Relaxed structures from a DFT study of Fe on W's site beside an adatom of H in free-standing monolayer 2H-WS2

They can include metastable forms and reference structures, such as a clean host or a free molecule. Learned potentials proposed many of the starting structures, and made any amorphous part.

A slab (FeHS72W35, net moment 1 μB), relaxed in HSE06:
109
Lattice="18.9535 0 0 -9.4768 16.4142 0 0 0 19" pbc="T T F"
S 15.788 1.83 7.736
S -1.574 4.584 7.745
S 4.678 15.479 7.731
S 7.806 15.464 7.726
S 0.013 1.82 7.778
S 3.2 1.795 7.841
S 6.322 1.824 7.809
S 9.469 1.827 7.775
S 12.62 1.826 7.75
S 1.597 4.54 7.787
S 4.747 4.557 7.804
S 7.898 4.565 7.787
S 11.051 4.57 7.77
S 14.21 4.572 7.754
S -3.161 7.305 7.77
S 0.005 7.293 7.776
S 3.163 7.287 7.785
S 6.323 7.3 7.789
S 9.479 7.308 7.788
S 12.631 7.31 7.778
S -4.743 10.046 7.796
S -1.587 10.035 7.782
S 1.574 10.023 7.777
S 4.737 10.022 7.781
S 7.911 10.044 7.797
S 11.056 10.052 7.809
S 6.303 12.747 7.77
S -3.178 12.779 7.816
S -0.016 12.762 7.779
S 3.139 12.751 7.764
S 9.52 12.802 7.842
S -1.593 15.5 7.791
S 1.555 15.496 7.763
S -6.326 12.8 7.856
S -4.766 15.513 7.854
S -8.006 15.581 8.088
Fe 18.613 0.114 9.173
W 9.476 0.001 9.334
W 12.615 -0.001 9.31
W 7.909 2.743 9.349
W 11.057 2.739 9.322
W 14.208 2.737 9.298
W -1.573 2.766 9.29
W -3.158 5.471 9.316
W 0 5.464 9.329
W 9.481 5.478 9.339
W 12.637 5.476 9.324
W -4.737 8.207 9.338
W -1.578 8.205 9.332
W 1.581 8.203 9.337
W 4.737 8.206 9.344
W 7.9 8.215 9.349
W 11.058 8.213 9.349
W -0.002 10.938 9.337
W 3.152 10.937 9.333
W 6.311 10.938 9.342
W 1.57 13.674 9.327
W 4.713 13.673 9.316
W 7.862 13.658 9.336
W 6.252 16.386 9.275
W 6.337 -0.001 9.373
W 1.643 2.73 9.361
W 4.761 2.747 9.381
W 3.159 5.473 9.352
W 6.327 5.481 9.351
W -6.312 10.94 9.375
W -3.155 10.941 9.355
W 9.477 10.955 9.374
W -4.73 13.683 9.407
W -1.575 13.678 9.353
W 3.225 0.045 9.482
W -7.864 13.666 9.467
S -0.017 1.727 10.783
S 15.797 1.813 10.832
S 7.877 15.526 10.794
S 6.354 1.835 10.926
S 9.495 1.827 10.893
S 12.642 1.825 10.868
S 14.218 4.55 10.87
S -1.581 4.55 10.878
S 1.57 4.559 10.907
S 4.751 4.587 10.918
S 7.911 4.569 10.905
S 11.066 4.56 10.886
S -3.155 7.283 10.886
S -0.001 7.287 10.889
S 3.155 7.298 10.905
S 6.321 7.304 10.906
S 9.48 7.296 10.903
S 12.642 7.288 10.895
S -4.724 10.011 10.913
S -1.571 10.019 10.901
S 1.577 10.026 10.894
S 4.728 10.031 10.899
S 7.886 10.033 10.913
S 11.054 10.022 10.924
S -3.131 12.753 10.929
S 0.009 12.76 10.898
S 3.148 12.764 10.885
S 6.281 12.767 10.892
S 9.44 12.777 10.943
S -1.55 15.501 10.913
S 1.579 15.501 10.883
S 4.711 15.499 10.87
S 3.196 1.885 10.975
S -6.272 12.712 10.977
S -4.649 15.505 10.984
S -7.577 15.358 11.274
H -8.762 15.997 11.251

A slab (FeHS72W35, net moment 3 μB), relaxed in HSE06:
109
Lattice="18.9535 0 0 -9.4768 16.4142 0 0 0 19" pbc="T T F"
S 7.781 15.436 7.74
S 6.323 1.826 7.824
S 9.476 1.827 7.799
S 12.635 1.825 7.784
S 15.817 1.815 7.789
S 0.017 1.871 7.795
S -1.574 4.592 7.787
S 1.598 4.56 7.816
S 4.747 4.561 7.819
S 7.902 4.563 7.806
S 11.059 4.564 7.796
S 14.219 4.562 7.788
S -3.16 7.306 7.799
S 0.003 7.301 7.8
S 3.161 7.294 7.804
S 6.323 7.297 7.807
S 9.481 7.302 7.806
S 12.636 7.302 7.802
S -4.742 10.041 7.816
S -1.588 10.037 7.805
S 1.57 10.027 7.799
S 4.73 10.02 7.799
S 7.907 10.036 7.81
S 11.057 10.043 7.822
S 6.291 12.735 7.794
S -3.175 12.778 7.831
S -0.017 12.765 7.802
S 3.135 12.751 7.789
S 9.502 12.793 7.847
S -1.59 15.503 7.811
S 1.558 15.497 7.791
S 4.681 15.479 7.772
S 3.185 1.812 7.853
S -6.318 12.782 7.856
S -4.758 15.514 7.857
S -7.943 15.533 8.01
Fe 18.779 0.042 9.264
W 14.223 2.731 9.338
W -1.546 2.775 9.34
W -3.159 5.477 9.35
W 4.708 13.664 9.345
W 3.139 16.412 9.343
W 6.267 16.366 9.321
W 6.333 0.002 9.387
W 9.475 0.002 9.358
W 1.625 2.746 9.388
W 4.758 2.749 9.393
W 7.91 2.742 9.368
W 11.063 2.736 9.35
W 0.003 5.482 9.36
W 3.166 5.483 9.372
W 6.329 5.479 9.368
W 9.484 5.475 9.36
W 12.642 5.471 9.352
W -4.738 8.208 9.363
W -1.579 8.211 9.36
W 1.58 8.209 9.361
W 4.737 8.206 9.363
W 7.901 8.21 9.365
W 11.059 8.209 9.368
W -6.315 10.937 9.388
W -3.158 10.943 9.375
W -0.005 10.942 9.361
W 3.149 10.937 9.356
W 6.306 10.927 9.361
W 9.475 10.948 9.383
W -7.867 13.662 9.446
W -4.734 13.683 9.412
W -1.579 13.681 9.373
W 1.567 13.674 9.353
W 7.848 13.653 9.358
W 3.213 0.045 9.469
S -0.001 1.847 10.902
S 6.348 1.836 10.94
S 9.493 1.827 10.917
S 12.647 1.823 10.901
S 15.818 1.801 10.87
S 14.222 4.548 10.904
S -1.581 4.575 10.912
S 1.584 4.58 10.931
S 4.754 4.584 10.935
S 7.911 4.567 10.924
S 11.067 4.558 10.911
S -3.157 7.293 10.915
S 0 7.301 10.919
S 3.159 7.304 10.926
S 6.322 7.302 10.924
S 9.481 7.294 10.922
S 12.641 7.287 10.919
S -4.729 10.017 10.933
S -1.576 10.027 10.925
S 1.575 10.03 10.919
S 4.726 10.026 10.92
S 7.889 10.028 10.928
S 11.052 10.022 10.938
S 6.276 12.745 10.914
S -3.14 12.759 10.945
S 0.002 12.763 10.922
S 3.142 12.76 10.912
S 9.443 12.774 10.943
S -1.559 15.504 10.932
S 1.574 15.5 10.911
S 4.701 15.49 10.9
S 7.821 15.466 10.885
S 3.192 1.88 10.98
S -6.285 12.722 10.978
S -4.669 15.508 10.984
S -7.631 15.38 11.222
H -8.821 16.036 11.26

A slab (FeHS72W35, net moment 1 μB), relaxed in HSE06:
109
Lattice="18.9535 0 0 -9.4768 16.4142 0 0 0 19" pbc="T T F"
S 0.014 1.926 7.332
S 1.591 4.625 7.348
S 3.167 1.827 7.351
S 6.331 1.823 7.372
S 9.491 1.821 7.395
S 12.651 1.815 7.419
S 15.803 1.78 7.443
S 14.22 4.547 7.408
S -1.586 4.586 7.382
S 4.749 4.572 7.369
S 7.908 4.559 7.389
S 11.066 4.553 7.403
S -3.164 7.303 7.397
S -0.001 7.322 7.381
S 3.167 7.319 7.382
S 6.325 7.299 7.394
S 9.482 7.291 7.404
S 12.639 7.289 7.405
S -4.745 10.032 7.4
S -1.581 10.04 7.393
S 1.585 10.046 7.395
S 4.745 10.041 7.406
S 7.896 10.024 7.421
S 11.053 10.023 7.416
S 9.442 12.739 7.442
S -6.338 12.761 7.398
S -3.16 12.763 7.391
S 0.008 12.772 7.397
S 3.177 12.775 7.423
S -7.905 15.495 7.384
S -4.718 15.485 7.359
S -1.569 15.5 7.388
S 1.595 15.501 7.41
S 6.341 12.778 7.454
S 4.766 15.496 7.454
S 8.018 15.555 7.661
Fe 0.258 0.233 8.781
W 6.317 0 8.933
W 4.742 2.74 8.916
W 7.901 2.732 8.942
W -1.577 2.775 8.944
W 1.583 2.804 8.888
W 0.009 5.497 8.932
W 3.168 5.489 8.929
W 6.321 5.468 8.941
W -1.579 8.217 8.95
W 1.582 8.218 8.945
W -4.742 13.683 8.942
W -1.58 13.679 8.949
W -6.297 16.391 8.902
W 9.478 0 8.955
W 11.061 2.731 8.964
W 14.225 2.732 8.981
W -3.157 5.48 8.956
W 9.482 5.465 8.956
W 12.643 5.466 8.963
W -4.737 8.21 8.96
W 4.741 8.208 8.953
W 7.899 8.193 8.965
W 11.061 8.195 8.966
W -6.315 10.943 8.965
W -3.161 10.944 8.953
W 0 10.948 8.954
W 3.16 10.942 8.967
W 6.312 10.928 8.985
W 9.476 10.918 8.99
W 11.021 13.629 8.967
W 1.579 13.677 8.968
W 4.74 13.671 9.006
W 3.158 16.413 8.985
W 7.909 13.605 9.069
W 6.298 16.393 9.053
S 0.028 1.81 10.4
S 3.143 1.823 10.446
S -7.989 15.574 10.384
S 6.307 1.825 10.488
S 9.47 1.823 10.512
S 12.634 1.83 10.535
S 15.823 1.849 10.542
S -1.559 4.586 10.504
S 1.588 4.581 10.486
S 4.736 4.552 10.487
S 7.894 4.551 10.504
S 11.058 4.556 10.519
S 14.225 4.567 10.525
S -3.153 7.303 10.514
S 0.005 7.307 10.502
S 3.159 7.296 10.502
S 6.313 7.279 10.512
S 9.48 7.28 10.521
S 12.644 7.289 10.522
S -4.734 10.034 10.519
S -1.58 10.037 10.511
S 1.573 10.03 10.514
S 4.727 10.011 10.527
S 7.892 9.998 10.539
S 11.074 10.009 10.531
S -6.316 12.779 10.518
S -3.164 12.773 10.505
S -0.009 12.768 10.516
S 3.142 12.754 10.538
S -4.749 15.508 10.493
S -1.59 15.505 10.503
S 1.563 15.501 10.526
S 6.289 12.708 10.579
S 9.512 12.71 10.577
S 4.693 15.492 10.573
S 7.83 15.426 10.738
H 6.973 14.946 11.668

A slab (FeHS72W35, charge +2, net moment 1 μB), relaxed in HSE06:
109
Lattice="18.9535 0 0 -9.4768 16.4142 0 0 0 19" pbc="T T F"
S 0.03 1.843 7.326
S 3.179 1.835 7.305
S 6.337 1.831 7.312
S 9.489 1.827 7.328
S 14.215 4.547 7.339
S -1.58 4.556 7.327
S 1.591 4.596 7.301
S 4.755 4.572 7.312
S 7.91 4.566 7.323
S 11.062 4.559 7.333
S -3.162 7.289 7.328
S -0.001 7.301 7.32
S 3.167 7.305 7.322
S 6.327 7.303 7.328
S 9.48 7.3 7.333
S 12.634 7.294 7.331
S -4.744 10.029 7.328
S -1.58 10.029 7.324
S 1.582 10.033 7.329
S 4.741 10.033 7.343
S 11.046 10.036 7.339
S -6.32 12.766 7.326
S -3.153 12.761 7.319
S 0.004 12.766 7.329
S -7.862 15.516 7.325
S -4.699 15.493 7.3
S -1.566 15.503 7.321
S 1.583 15.502 7.343
S 12.642 1.82 7.353
S 15.796 1.778 7.382
S 7.898 10.038 7.353
S 3.162 12.767 7.356
S 6.308 12.765 7.385
S 9.438 12.791 7.382
S 4.733 15.494 7.384
S 7.952 15.534 7.6
Fe 0.226 0.128 8.808
W 6.33 0.007 8.874
W 9.476 0.005 8.891
W 12.618 0 8.921
W -1.568 2.748 8.898
W 4.755 2.744 8.867
W 7.906 2.74 8.881
W 11.056 2.739 8.899
W 14.217 2.737 8.916
W 1.596 2.786 8.858
W 0.008 5.477 8.878
W 3.172 5.477 8.874
W 6.326 5.475 8.881
W 9.483 5.474 8.89
W 12.638 5.472 8.894
W 15.794 5.466 8.891
W -1.581 8.205 8.883
W 1.58 8.206 8.883
W 4.743 8.202 8.891
W 7.9 8.205 8.899
W 11.059 8.208 8.894
W 14.214 8.205 8.888
W -3.16 10.941 8.883
W -0.003 10.94 8.887
W 3.153 10.934 8.903
W 6.31 10.926 8.922
W 9.479 10.944 8.916
W 12.632 10.944 8.891
W -7.879 13.682 8.897
W -4.728 13.681 8.877
W -1.579 13.678 8.883
W 1.57 13.676 8.903
W 4.722 13.668 8.942
W -6.265 16.402 8.857
W 7.847 13.619 8.995
W 6.241 16.401 8.995
S 0.035 1.796 10.374
S 3.17 1.829 10.412
S 6.324 1.83 10.435
S -1.564 4.57 10.449
S 1.592 4.577 10.438
S 4.748 4.56 10.435
S 7.901 4.561 10.444
S -3.157 7.295 10.446
S 0 7.296 10.441
S 3.159 7.29 10.442
S -4.736 10.031 10.446
S -1.584 10.028 10.443
S -6.3 12.772 10.448
S -3.157 12.765 10.441
S -7.9 15.543 10.375
S -4.716 15.503 10.438
S -1.582 15.504 10.442
S 9.471 1.828 10.451
S 12.623 1.836 10.472
S 15.799 1.846 10.49
S 11.056 4.565 10.454
S 14.216 4.571 10.461
S 6.32 7.287 10.452
S 9.482 7.291 10.454
S 12.639 7.297 10.452
S 1.568 10.02 10.451
S 4.722 10.006 10.465
S 7.903 10.013 10.472
S 11.067 10.025 10.461
S 3.126 12.747 10.475
S 6.263 12.703 10.518
S -0.014 12.76 10.451
S 9.499 12.76 10.49
S 1.55 15.5 10.465
S 4.656 15.486 10.518
S 7.779 15.434 10.638
H 7.054 15.015 11.7

A slab (FeHS72W35, charge -1, net moment 2 μB), relaxed in r2SCAN+rVV10:
109
Lattice="19.0199 0 0 -9.5099 16.4717 0 0 0 19" pbc="T T F"
S 3.174 1.831 7.34
S -0.005 1.871 7.347
S 1.584 4.615 7.346
S -7.892 15.53 7.347
S -4.72 15.534 7.346
S 6.351 1.826 7.366
S 9.518 1.827 7.392
S 12.683 1.823 7.42
S 15.826 1.798 7.439
S -1.598 4.579 7.382
S 4.758 4.585 7.366
S 7.93 4.577 7.385
S 11.098 4.572 7.402
S 14.262 4.568 7.411
S -3.174 7.32 7.395
S -0.004 7.333 7.382
S 3.173 7.337 7.381
S 6.342 7.328 7.392
S 9.509 7.323 7.402
S 12.678 7.319 7.403
S -4.757 10.061 7.395
S -1.582 10.067 7.39
S 1.592 10.076 7.393
S 4.761 10.08 7.406
S 7.921 10.07 7.42
S 11.088 10.066 7.411
S -6.342 12.797 7.382
S -3.16 12.8 7.382
S 0.013 12.811 7.393
S 3.191 12.822 7.423
S 9.471 12.805 7.439
S -1.569 15.549 7.381
S 1.601 15.554 7.406
S 6.363 12.84 7.453
S 4.792 15.561 7.453
S 8.082 15.646 7.687
Fe 0.334 0.192 8.755
W 4.753 2.743 8.912
W 7.922 2.741 8.942
W 1.575 2.785 8.887
W 0.003 5.497 8.935
W 3.167 5.496 8.929
W 6.336 5.488 8.942
W 1.584 8.24 8.947
W -4.747 13.724 8.935
W -1.581 13.722 8.947
W -6.309 16.441 8.887
W -3.166 16.465 8.929
W 11.089 2.744 8.967
W 14.257 2.747 8.988
W 17.391 2.761 8.952
W -3.165 5.495 8.961
W 9.508 5.488 8.958
W 12.678 5.491 8.966
W -4.753 8.236 8.961
W -1.586 8.238 8.952
W 4.753 8.236 8.954
W 7.922 8.23 8.967
W 11.095 8.232 8.966
W -6.333 10.982 8.961
W -3.167 10.978 8.952
W 0.002 10.981 8.955
W 3.169 10.98 8.969
W 6.333 10.979 8.987
W 9.509 10.971 8.988
W 1.584 13.725 8.969
W 4.759 13.728 9.011
W 11.087 13.679 8.952
W 0 16.468 8.954
W 3.165 16.465 8.987
W 15.812 0.024 9.068
W 7.928 13.68 9.068
S 0.011 1.744 10.38
S 3.151 1.818 10.444
S -7.993 15.608 10.379
S 6.324 1.827 10.488
S 9.494 1.828 10.516
S 12.661 1.835 10.543
S -1.568 4.581 10.515
S 1.583 4.568 10.49
S 4.745 4.561 10.488
S 7.914 4.568 10.508
S 11.088 4.576 10.525
S 14.264 4.592 10.533
S -3.164 7.324 10.522
S 0.002 7.318 10.506
S 3.165 7.312 10.506
S 6.331 7.307 10.516
S 9.508 7.313 10.525
S 12.683 7.321 10.527
S 4.743 10.049 10.533
S 7.92 10.046 10.543
S -4.748 10.068 10.522
S -1.584 10.066 10.516
S 1.579 10.059 10.52
S 11.11 10.056 10.533
S -6.326 12.822 10.515
S -3.17 12.813 10.506
S -0.008 12.808 10.52
S 3.153 12.801 10.544
S -4.761 15.557 10.49
S -1.594 15.555 10.506
S 1.565 15.553 10.533
S 15.844 1.875 10.569
S 6.315 12.768 10.586
S 9.547 12.782 10.57
S 4.706 15.555 10.587
S 7.87 15.523 10.744
H 7.001 15.022 11.66

A slab (FeHS72W35, charge -1, net moment 2 μB), relaxed in r2SCAN+rVV10:
109
Lattice="19.0199 0 0 -9.5099 16.4717 0 0 0 19" pbc="T T F"
S 12.665 1.828 7.748
S 15.841 1.835 7.726
S 0.001 1.872 7.741
S -1.586 4.617 7.731
S 14.259 4.589 7.748
S 4.719 15.536 7.73
S 7.89 15.535 7.741
S 3.191 1.784 7.841
S 6.333 1.821 7.81
S 9.498 1.828 7.775
S 1.599 4.573 7.772
S 4.756 4.563 7.8
S 7.92 4.573 7.787
S 11.087 4.58 7.768
S -3.173 7.339 7.763
S 0.005 7.332 7.766
S 3.175 7.318 7.781
S 6.342 7.319 7.789
S 9.509 7.326 7.787
S 12.676 7.332 7.775
S -4.76 10.083 7.793
S -1.59 10.076 7.778
S 1.584 10.066 7.774
S 4.76 10.062 7.78
S 7.936 10.07 7.8
S 11.099 10.076 7.811
S -3.192 12.824 7.818
S -0.012 12.81 7.778
S 3.163 12.801 7.766
S 6.348 12.8 7.772
S 9.559 12.815 7.84
S 1.567 15.55 7.763
S -1.602 15.552 7.793
S -6.36 12.845 7.855
S -4.795 15.557 7.855
S -8.092 15.652 8.13
Fe 18.664 0.206 9.147
W 11.095 2.743 9.324
W 14.261 2.747 9.296
W -1.585 2.791 9.276
W 1.628 2.761 9.348
W -3.17 5.499 9.312
W -0.004 5.496 9.321
W 3.165 5.495 9.349
W 9.51 5.49 9.342
W 12.681 5.491 9.324
W -4.753 8.237 9.338
W -1.583 8.24 9.331
W 1.587 8.238 9.336
W 4.753 8.236 9.347
W 0.001 10.98 9.339
W 3.169 10.978 9.336
W 6.334 10.983 9.349
W 1.582 13.722 9.33
W 4.748 13.727 9.321
W 7.933 13.68 9.349
W 6.3 16.448 9.275
W 0 16.469 9.338
W 3.163 16.467 9.312
W 4.761 2.746 9.382
W 7.929 2.744 9.353
W 6.341 5.491 9.353
W 7.924 8.234 9.353
W 11.098 8.232 9.353
W -6.328 10.977 9.379
W -3.166 10.978 9.358
W 9.512 10.975 9.382
W -4.755 13.726 9.413
W -1.58 13.724 9.357
W -3.161 16.463 9.379
W 3.218 0.018 9.485
W 11.103 13.674 9.484
S -0.02 1.771 10.779
S 15.857 1.825 10.832
S 7.967 15.603 10.779
S 6.362 1.836 10.933
S 9.525 1.829 10.9
S 12.691 1.829 10.871
S -1.588 4.575 10.876
S 1.568 4.586 10.905
S 4.756 4.593 10.922
S 7.932 4.577 10.911
S 11.104 4.57 10.891
S 14.271 4.566 10.871
S -3.165 7.313 10.889
S -0.002 7.319 10.89
S 3.164 7.325 10.908
S 6.337 7.322 10.912
S 9.512 7.313 10.911
S 12.689 7.307 10.9
S -4.738 10.044 10.921
S 11.101 10.044 10.933
S -1.574 10.057 10.906
S 1.586 10.065 10.9
S 4.748 10.068 10.907
S 7.909 10.056 10.922
S -3.143 12.796 10.936
S 0.013 12.806 10.906
S 3.17 12.813 10.89
S 6.322 12.821 10.905
S -1.558 15.552 10.921
S 1.594 15.555 10.889
S 4.753 15.559 10.876
S 3.176 1.876 10.969
S -6.298 12.749 10.994
S 9.473 12.782 10.97
S -4.679 15.551 10.994
H -8.828 16.071 11.135
S -7.659 15.402 11.274

A slab (FeHS72W35, charge -1, net moment 4 μB), relaxed in r2SCAN+rVV10:
109
Lattice="19.0199 0 0 -9.5099 16.4717 0 0 0 19" pbc="T T F"
S 3.14 1.812 7.382
S 6.335 1.825 7.379
S 9.51 1.828 7.394
S 12.678 1.829 7.413
S 15.831 1.823 7.426
S -0.019 1.924 7.353
S -1.603 4.603 7.393
S 1.582 4.621 7.372
S 4.748 4.572 7.38
S 7.922 4.573 7.392
S 11.092 4.573 7.402
S 14.258 4.577 7.408
S -3.173 7.329 7.397
S -0.003 7.339 7.388
S 3.172 7.336 7.388
S 6.339 7.32 7.394
S 9.507 7.318 7.402
S 12.678 7.318 7.404
S -4.749 10.058 7.397
S -1.579 10.068 7.394
S 1.592 10.075 7.394
S 4.761 10.074 7.401
S 7.924 10.063 7.413
S 11.094 10.058 7.408
S -6.324 12.78 7.393
S -3.155 12.798 7.388
S 0.012 12.811 7.394
S 3.185 12.819 7.412
S 6.356 12.824 7.426
S 9.495 12.797 7.426
S -7.852 15.49 7.352
S -4.717 15.53 7.371
S -1.57 15.549 7.387
S 1.596 15.556 7.401
S 4.776 15.563 7.426
S 8.007 15.603 7.576
Fe 0.208 0.12 8.848
W 4.739 2.735 8.933
W 7.915 2.739 8.949
W 1.545 2.795 8.924
W -0.002 5.513 8.949
W 3.17 5.502 8.943
W 6.33 5.484 8.95
W -4.736 13.711 8.949
W -6.316 16.41 8.925
W -3.159 16.464 8.943
W 15.805 0.031 9.023
W 11.085 2.744 8.965
W 14.255 2.754 8.98
W 17.396 2.78 8.96
W -3.174 5.509 8.965
W 9.503 5.486 8.96
W 12.674 5.491 8.967
W -4.753 8.236 8.964
W -1.585 8.244 8.958
W 1.585 8.245 8.953
W 4.754 8.237 8.957
W 7.92 8.226 8.965
W 11.093 8.228 8.967
W -6.325 10.966 8.965
W -3.162 10.976 8.958
W 0.006 10.983 8.957
W 3.172 10.982 8.965
W 6.335 10.978 8.976
W 9.513 10.967 8.98
W -1.576 13.72 8.953
W 1.587 13.726 8.965
W 4.76 13.728 8.987
W 7.93 13.671 9.023
W 11.107 13.674 8.96
W 0.002 16.469 8.957
W 3.166 16.467 8.976
S 3.131 1.807 10.467
S 6.32 1.825 10.503
S 9.495 1.827 10.519
S 12.663 1.834 10.535
S -0.002 1.87 10.481
S -1.586 4.604 10.524
S 1.585 4.598 10.506
S 4.742 4.56 10.503
S 7.912 4.567 10.514
S 11.085 4.574 10.526
S 14.258 4.591 10.533
S -3.167 7.332 10.528
S 0.002 7.333 10.518
S 3.168 7.322 10.514
S 6.331 7.308 10.519
S 9.505 7.311 10.526
S 12.68 7.319 10.528
S 7.921 10.048 10.535
S -4.743 10.062 10.528
S -1.578 10.069 10.522
S 1.585 10.067 10.523
S 4.748 10.056 10.529
S 11.106 10.051 10.533
S -6.315 12.795 10.524
S -3.158 12.806 10.518
S 0.002 12.81 10.522
S 3.164 12.807 10.533
S -7.892 15.534 10.48
S -4.735 15.544 10.506
S -1.584 15.553 10.513
S 1.574 15.555 10.528
S 15.84 1.868 10.552
S 6.323 12.782 10.561
S 9.539 12.782 10.552
S 7.895 15.539 10.627
S 4.722 15.556 10.561
H 7.12 15.091 11.648

A slab (FeHS72W35, charge -1, net moment 4 μB), relaxed in r2SCAN+rVV10:
109
Lattice="19.0199 0 0 -9.5099 16.4717 0 0 0 19" pbc="T T F"
S 6.339 1.826 7.842
S 9.508 1.827 7.817
S 12.684 1.825 7.801
S 15.877 1.814 7.801
S 0.017 1.919 7.779
S -1.581 4.62 7.794
S 1.604 4.594 7.82
S 4.76 4.573 7.834
S 7.927 4.572 7.824
S 11.098 4.573 7.813
S 14.271 4.574 7.801
S -3.172 7.337 7.81
S 0.004 7.337 7.812
S 3.174 7.326 7.82
S 6.343 7.319 7.826
S 9.513 7.32 7.824
S 12.681 7.323 7.817
S -4.761 10.079 7.829
S -1.593 10.077 7.819
S 1.579 10.069 7.817
S 4.751 10.059 7.82
S 7.929 10.062 7.834
S 11.097 10.068 7.842
S -3.192 12.823 7.848
S -0.014 12.811 7.819
S 3.157 12.799 7.811
S 6.333 12.785 7.819
S 1.569 15.549 7.81
S 4.718 15.531 7.793
S 7.856 15.496 7.778
S -1.599 15.555 7.829
S 3.187 1.811 7.866
S -6.361 12.834 7.871
S 9.535 12.805 7.865
S -4.786 15.563 7.871
S -8.009 15.605 8.029
Fe 18.821 0.115 9.253
W -1.549 2.794 9.345
W 6.315 16.415 9.345
W 7.934 2.744 9.389
W 11.104 2.74 9.371
W 14.28 2.736 9.354
W 1.625 2.776 9.394
W 4.765 2.753 9.411
W -3.169 5.502 9.365
W 0.003 5.51 9.373
W 3.174 5.507 9.389
W 6.346 5.491 9.39
W 9.516 5.486 9.382
W 12.689 5.485 9.371
W -4.754 8.238 9.381
W -1.584 8.245 9.376
W 1.586 8.243 9.38
W 4.753 8.236 9.386
W 7.927 8.229 9.39
W 11.1 8.228 9.389
W -6.334 10.978 9.409
W -3.171 10.981 9.394
W -0.005 10.983 9.382
W 3.164 10.976 9.38
W 6.327 10.968 9.389
W 9.508 10.968 9.411
W -4.763 13.73 9.431
W -1.586 13.727 9.394
W 1.577 13.72 9.376
W 4.738 13.713 9.372
W 7.918 13.675 9.393
W -3.165 16.467 9.409
W -0.002 16.469 9.381
W 3.16 16.464 9.364
W 3.209 0.031 9.479
W 11.087 13.677 9.479
S 9.526 1.828 10.942
S 12.699 1.826 10.924
S 15.886 1.809 10.887
S 0.001 1.878 10.915
S -1.586 4.596 10.928
S 7.936 4.576 10.949
S 11.108 4.567 10.935
S 14.277 4.56 10.924
S -3.167 7.321 10.936
S -0.001 7.331 10.94
S 9.515 7.311 10.949
S 12.689 7.307 10.942
S -1.582 10.065 10.948
S 1.58 10.068 10.944
S 0.002 12.809 10.948
S 3.16 12.806 10.94
S 6.315 12.795 10.95
S 4.736 15.546 10.928
S 7.884 15.532 10.913
S 1.586 15.553 10.936
S 6.36 1.836 10.964
S 3.184 1.875 10.992
S 1.586 4.605 10.95
S 4.763 4.594 10.958
S 3.168 7.332 10.95
S 6.341 7.32 10.95
S 7.912 10.049 10.958
S 11.099 10.045 10.964
S -4.746 10.052 10.957
S 4.744 10.062 10.95
S -6.317 12.767 11.007
S -3.159 12.804 10.966
S 9.477 12.776 10.992
S -4.705 15.557 11.007
S -1.569 15.555 10.957
S -7.722 15.439 11.222
H -8.907 16.127 11.212

A slab (FeHS72W35, charge -1, net moment 6 μB), relaxed in r2SCAN+rVV10:
109
Lattice="19.0199 0 0 -9.5099 16.4717 0 0 0 19" pbc="T T F"
S -7.812 15.487 7.313
S 3.187 1.835 7.367
S 6.354 1.829 7.388
S 9.516 1.828 7.405
S 12.68 1.823 7.423
S 15.854 1.805 7.449
S -0.016 1.917 7.359
S -1.598 4.623 7.383
S 1.591 4.607 7.375
S 4.761 4.585 7.387
S 7.93 4.577 7.399
S 11.097 4.572 7.411
S 14.261 4.569 7.413
S -3.176 7.33 7.405
S -0.001 7.338 7.394
S 3.171 7.333 7.392
S 6.342 7.325 7.402
S 9.51 7.321 7.409
S 12.678 7.319 7.41
S -4.752 10.061 7.405
S -1.583 10.067 7.401
S 1.584 10.07 7.403
S 4.75 10.066 7.41
S 7.92 10.067 7.421
S 11.091 10.063 7.415
S -6.325 12.786 7.402
S -3.157 12.8 7.398
S 0.004 12.806 7.405
S 3.166 12.806 7.424
S 6.33 12.808 7.433
S 9.49 12.81 7.434
S -4.711 15.54 7.379
S -1.571 15.548 7.397
S 1.58 15.55 7.416
S 4.724 15.536 7.426
S 7.951 15.593 7.624
Fe 0.299 0.026 8.829
W 3.221 0 8.925
W 4.76 2.746 8.94
W 1.607 2.773 8.922
W 3.171 5.503 8.949
W 7.927 2.745 8.959
W 11.091 2.743 8.976
W 14.261 2.747 8.986
W -1.581 2.821 8.951
W -3.175 5.505 8.969
W 0 5.509 8.951
W 6.341 5.49 8.957
W 9.509 5.489 8.968
W 12.679 5.491 8.974
W -4.756 8.238 8.971
W -1.584 8.242 8.965
W 1.585 8.24 8.961
W 4.751 8.233 8.965
W 7.923 8.231 8.973
W 11.095 8.231 8.973
W -6.329 10.971 8.972
W -3.165 10.976 8.967
W -0.002 10.978 8.968
W 3.162 10.971 8.977
W 6.322 10.969 8.986
W 9.511 10.975 8.985
W 7.896 13.649 9.034
W -4.738 13.717 8.956
W -1.58 13.72 8.965
W 1.575 13.719 8.979
W 4.735 13.713 9.002
W 11.111 13.695 8.96
W 6.227 16.441 9.031
W -3.153 16.465 8.952
W -0.005 16.469 8.97
W 3.147 16.463 8.992
S -0.007 1.842 10.451
S 3.173 1.828 10.488
S 6.337 1.83 10.512
S 9.501 1.83 10.531
S 12.668 1.835 10.547
S 15.868 1.849 10.533
S -1.579 4.613 10.532
S 1.591 4.58 10.505
S 4.752 4.571 10.51
S 7.92 4.573 10.524
S 11.091 4.576 10.534
S 14.264 4.583 10.539
S -3.169 7.33 10.532
S 0.003 7.326 10.523
S 3.166 7.316 10.524
S 6.335 7.312 10.527
S 9.508 7.315 10.534
S 12.68 7.32 10.535
S 4.74 10.045 10.541
S -4.748 10.064 10.535
S -1.584 10.064 10.532
S 1.577 10.058 10.533
S 7.921 10.052 10.542
S 11.102 10.057 10.538
S -6.321 12.805 10.525
S -3.164 12.807 10.527
S -0.009 12.803 10.536
S 3.145 12.791 10.549
S -7.876 15.546 10.499
S 1.556 15.549 10.544
S -4.737 15.556 10.51
S -1.588 15.552 10.528
S 6.301 12.762 10.578
S 9.54 12.795 10.553
S 4.675 15.531 10.592
S 7.858 15.514 10.614
H 7.143 15.093 11.687
